Relaxed surfaces of Tc3Ge2As (P212121)

Miller indices refer to the conventional cell with roughly a = 4.9 Å, b = 4.9 Å, c = 14.7 Å. A slab's termination, or an adsorbate's site, needn't be the most stable one. Unless it was free, the lattice is the bulk crystal's, which may come from another functional.

A (013) slab with H added as an adsorbate (12 As, 24 Ge, 1 H and 36 Tc atoms), relaxed in RPBE with the first 48 atoms held:
73
Lattice="4.979 0 0 0 20.9599 0 0 0 24.5196" pbc="T T F"
Ge 1.961 15.666 5.94
As 1.637 1.88 5.968
Ge 1.916 8.491 5.976
Ge 0.629 5.96 6.624
As 0.645 12.816 6.573
Ge 0.757 19.713 6.601
Tc 4.433 0.893 6.834
Tc 4.414 15.145 6.803
Tc 4.4 8.226 6.878
Tc 3.061 12.358 7.504
Tc 3.221 19.355 7.549
Tc 0.736 3.605 7.595
Tc 3.151 5.478 7.624
Tc 0.606 10.425 7.648
Tc 0.549 17.294 7.571
Ge 3.322 2.976 8.072
As 3.148 10.015 8.241
Ge 3.099 16.918 8.226
Tc 1.899 0.889 8.293
Tc 1.814 14.761 8.417
Tc 1.914 7.878 8.523
Ge 4.184 13.997 9.016
As 4.186 0.095 9.056
Ge 4.292 7.11 9.124
As 1.667 5.248 9.541
Ge 1.623 12.247 9.52
Ge 1.664 19.221 9.465
Ge 0.864 2.439 10.058
Tc 4.333 4.402 10.147
Tc 4.267 11.373 10.1
As 0.78 16.347 10.142
Tc 4.313 18.313 10.081
Ge 0.768 9.43 10.21
Tc 3.197 1.762 10.893
Tc 0.641 0.015 10.99
Tc 3.131 8.731 11.029
Tc 3.073 15.697 10.969
Tc 0.708 6.984 11.127
Tc 0.583 14.009 11.051
Ge 3.257 20.276 11.809
Tc 1.844 4.344 11.873
Tc 1.823 11.393 11.939
As 3.269 13.359 11.877
Tc 1.777 18.333 11.92
Ge 3.353 6.307 11.962
As 4.157 3.499 12.478
Ge 4.113 17.459 12.499
Ge 4.153 10.485 12.555
Ge 1.764 1.631 12.873
As 1.703 8.653 12.968
Ge 1.704 15.689 12.998
Tc 4.367 0.835 13.504
Tc 4.312 14.944 13.608
Tc 4.385 7.886 13.713
Ge 0.609 12.781 13.791
As 0.737 19.74 13.896
Ge 0.812 5.796 13.956
Tc 0.668 3.299 14.388
Tc 3.209 5.199 14.426
Tc 3.042 12.397 14.439
Tc 3.113 19.096 14.381
Tc 0.732 10.351 14.471
Tc 0.609 17.34 14.497
Tc 1.801 0.776 15.198
Tc 1.936 7.859 15.196
Tc 1.925 14.545 15.21
Ge 3.212 2.846 15.362
Ge 3.243 9.995 15.426
As 3.129 16.82 15.453
H 0.824 2.083 15.891
Ge 4.165 20.956 15.974
As 4.14 6.909 16.05
Ge 4.453 14.004 16.081

A (013) slab with OH added as an adsorbate (12 As, 24 Ge, 1 H, 1 O and 36 Tc atoms), relaxed in RPBE with the first 48 atoms held:
74
Lattice="4.979 0 0 0 20.9599 0 0 0 24.5196" pbc="T T F"
Ge 1.961 15.666 5.94
As 1.637 1.88 5.968
Ge 1.916 8.491 5.976
Ge 0.629 5.96 6.624
As 0.645 12.816 6.573
Ge 0.757 19.713 6.601
Tc 4.433 0.893 6.834
Tc 4.414 15.145 6.803
Tc 4.4 8.226 6.878
Tc 3.061 12.358 7.504
Tc 3.221 19.355 7.549
Tc 0.736 3.605 7.595
Tc 3.151 5.478 7.624
Tc 0.606 10.425 7.648
Tc 0.549 17.294 7.571
Ge 3.322 2.976 8.072
As 3.148 10.015 8.241
Ge 3.099 16.918 8.226
Tc 1.899 0.889 8.293
Tc 1.814 14.761 8.417
Tc 1.914 7.878 8.523
Ge 4.184 13.997 9.016
As 4.186 0.095 9.056
Ge 4.292 7.11 9.124
As 1.667 5.248 9.541
Ge 1.623 12.247 9.52
Ge 1.664 19.221 9.465
Ge 0.864 2.439 10.058
Tc 4.333 4.402 10.147
Tc 4.267 11.373 10.1
As 0.78 16.347 10.142
Tc 4.313 18.313 10.081
Ge 0.768 9.43 10.21
Tc 3.197 1.762 10.893
Tc 0.641 0.015 10.99
Tc 3.131 8.731 11.029
Tc 3.073 15.697 10.969
Tc 0.708 6.984 11.127
Tc 0.583 14.009 11.051
Ge 3.257 20.276 11.809
Tc 1.844 4.344 11.873
Tc 1.823 11.393 11.939
As 3.269 13.359 11.877
Tc 1.777 18.333 11.92
Ge 3.353 6.307 11.962
As 4.157 3.499 12.478
Ge 4.113 17.459 12.499
Ge 4.153 10.485 12.555
Ge 1.767 1.667 12.896
As 1.703 8.67 12.981
Ge 1.701 15.68 12.996
Tc 4.412 0.804 13.531
Tc 4.301 14.939 13.612
Tc 4.385 7.901 13.681
Ge 0.605 12.785 13.773
As 0.681 19.698 13.844
Ge 0.815 5.807 13.924
Tc 3.078 19.188 14.317
Tc 0.612 3.304 14.443
Tc 3.222 5.315 14.408
Tc 3.036 12.419 14.443
Tc 0.723 10.373 14.477
Tc 0.598 17.306 14.488
Tc 2.114 0.721 15.221
Tc 1.904 7.882 15.222
Tc 1.919 14.53 15.222
Ge 3.064 3.063 15.443
Ge 3.238 10.007 15.425
As 3.182 16.795 15.418
As 4.15 7.018 16.047
Ge 4.775 1.246 16.083
Ge 4.446 13.999 16.091
O 2.742 19.969 16.293
H 2.006 19.5 16.722

A (013) slab with OH added as an adsorbate (12 As, 24 Ge, 1 H, 1 O and 36 Tc atoms), relaxed in RPBE with the first 48 atoms held:
74
Lattice="4.979 0 0 0 20.9599 0 0 0 24.5196" pbc="T T F"
Ge 1.961 15.666 5.94
As 1.637 1.88 5.968
Ge 1.916 8.491 5.976
Ge 0.629 5.96 6.624
As 0.645 12.816 6.573
Ge 0.757 19.713 6.601
Tc 4.433 0.893 6.834
Tc 4.414 15.145 6.803
Tc 4.4 8.226 6.878
Tc 3.061 12.358 7.504
Tc 3.221 19.355 7.549
Tc 0.736 3.605 7.595
Tc 3.151 5.478 7.624
Tc 0.606 10.425 7.648
Tc 0.549 17.294 7.571
Ge 3.322 2.976 8.072
As 3.148 10.015 8.241
Ge 3.099 16.918 8.226
Tc 1.899 0.889 8.293
Tc 1.814 14.761 8.417
Tc 1.914 7.878 8.523
Ge 4.184 13.997 9.016
As 4.186 0.095 9.056
Ge 4.292 7.11 9.124
As 1.667 5.248 9.541
Ge 1.623 12.247 9.52
Ge 1.664 19.221 9.465
Ge 0.864 2.439 10.058
Tc 4.333 4.402 10.147
Tc 4.267 11.373 10.1
As 0.78 16.347 10.142
Tc 4.313 18.313 10.081
Ge 0.768 9.43 10.21
Tc 3.197 1.762 10.893
Tc 0.641 0.015 10.99
Tc 3.131 8.731 11.029
Tc 3.073 15.697 10.969
Tc 0.708 6.984 11.127
Tc 0.583 14.009 11.051
Ge 3.257 20.276 11.809
Tc 1.844 4.344 11.873
Tc 1.823 11.393 11.939
As 3.269 13.359 11.877
Tc 1.777 18.333 11.92
Ge 3.353 6.307 11.962
As 4.157 3.499 12.478
Ge 4.113 17.459 12.499
Ge 4.153 10.485 12.555
Ge 1.714 1.618 12.823
As 1.711 8.668 12.971
Ge 1.706 15.685 13.002
Tc 4.309 0.817 13.594
Tc 4.313 14.949 13.605
Tc 4.38 7.915 13.71
Ge 0.616 12.783 13.787
Ge 0.798 5.833 13.913
As 0.771 19.758 13.852
Tc 0.744 3.339 14.376
Tc 3.196 5.239 14.421
Tc 3.053 12.389 14.427
Tc 3.117 19.038 14.419
Tc 0.727 10.355 14.471
Tc 0.624 17.346 14.492
Tc 1.783 0.947 15.197
Tc 1.943 7.842 15.188
Tc 1.93 14.533 15.22
Ge 3.247 2.912 15.379
Ge 3.236 9.996 15.436
As 3.115 16.782 15.465
As 4.18 6.928 16.043
Ge 3.85 20.822 15.99
Ge 4.462 14.003 16.075
O 0.52 0.315 16.923
H 0.887 20.512 17.401

A (013) slab (12 As, 24 Ge and 36 Tc atoms), relaxed in RPBE with the first 48 atoms held:
72
Lattice="4.979 0 0 0 20.9599 0 0 0 24.5196" pbc="T T F"
Ge 1.961 15.666 5.94
As 1.637 1.88 5.968
Ge 1.916 8.491 5.976
Ge 0.629 5.96 6.624
As 0.645 12.816 6.573
Ge 0.757 19.713 6.601
Tc 4.433 0.893 6.834
Tc 4.414 15.145 6.803
Tc 4.4 8.226 6.878
Tc 3.061 12.358 7.504
Tc 3.221 19.355 7.549
Tc 0.736 3.605 7.595
Tc 3.151 5.478 7.624
Tc 0.606 10.425 7.648
Tc 0.549 17.294 7.571
Ge 3.322 2.976 8.072
As 3.148 10.015 8.241
Ge 3.099 16.918 8.226
Tc 1.899 0.889 8.293
Tc 1.814 14.761 8.417
Tc 1.914 7.878 8.523
Ge 4.184 13.997 9.016
As 4.186 0.095 9.056
Ge 4.292 7.11 9.124
As 1.667 5.248 9.541
Ge 1.623 12.247 9.52
Ge 1.664 19.221 9.465
Ge 0.864 2.439 10.058
Tc 4.333 4.402 10.147
Tc 4.267 11.373 10.1
As 0.78 16.347 10.142
Tc 4.313 18.313 10.081
Ge 0.768 9.43 10.21
Tc 3.197 1.762 10.893
Tc 0.641 0.015 10.99
Tc 3.131 8.731 11.029
Tc 3.073 15.697 10.969
Tc 0.708 6.984 11.127
Tc 0.583 14.009 11.051
Ge 3.257 20.276 11.809
Tc 1.844 4.344 11.873
Tc 1.823 11.393 11.939
As 3.269 13.359 11.877
Tc 1.777 18.333 11.92
Ge 3.353 6.307 11.962
As 4.157 3.499 12.478
Ge 4.113 17.459 12.499
Ge 4.153 10.485 12.555
Ge 1.8 1.636 12.896
As 1.698 8.654 12.964
Ge 1.696 15.712 13.006
Tc 4.401 0.87 13.492
Tc 4.307 14.948 13.599
Tc 4.391 7.862 13.719
Ge 0.611 12.79 13.797
As 0.66 19.696 13.782
Ge 0.83 5.775 13.946
Tc 0.663 3.273 14.394
Tc 3.224 5.151 14.423
Tc 3.042 12.42 14.446
Tc 3.1 19.28 14.37
Tc 0.729 10.355 14.472
Tc 0.57 17.352 14.517
Tc 1.913 0.527 15.141
Tc 1.943 7.858 15.187
Tc 1.926 14.567 15.22
Ge 3.12 2.794 15.39
Ge 3.243 10 15.419
As 3.132 16.893 15.449
Ge 4.411 0.271 16.04
As 4.133 6.88 16.047
Ge 4.452 14.049 16.08
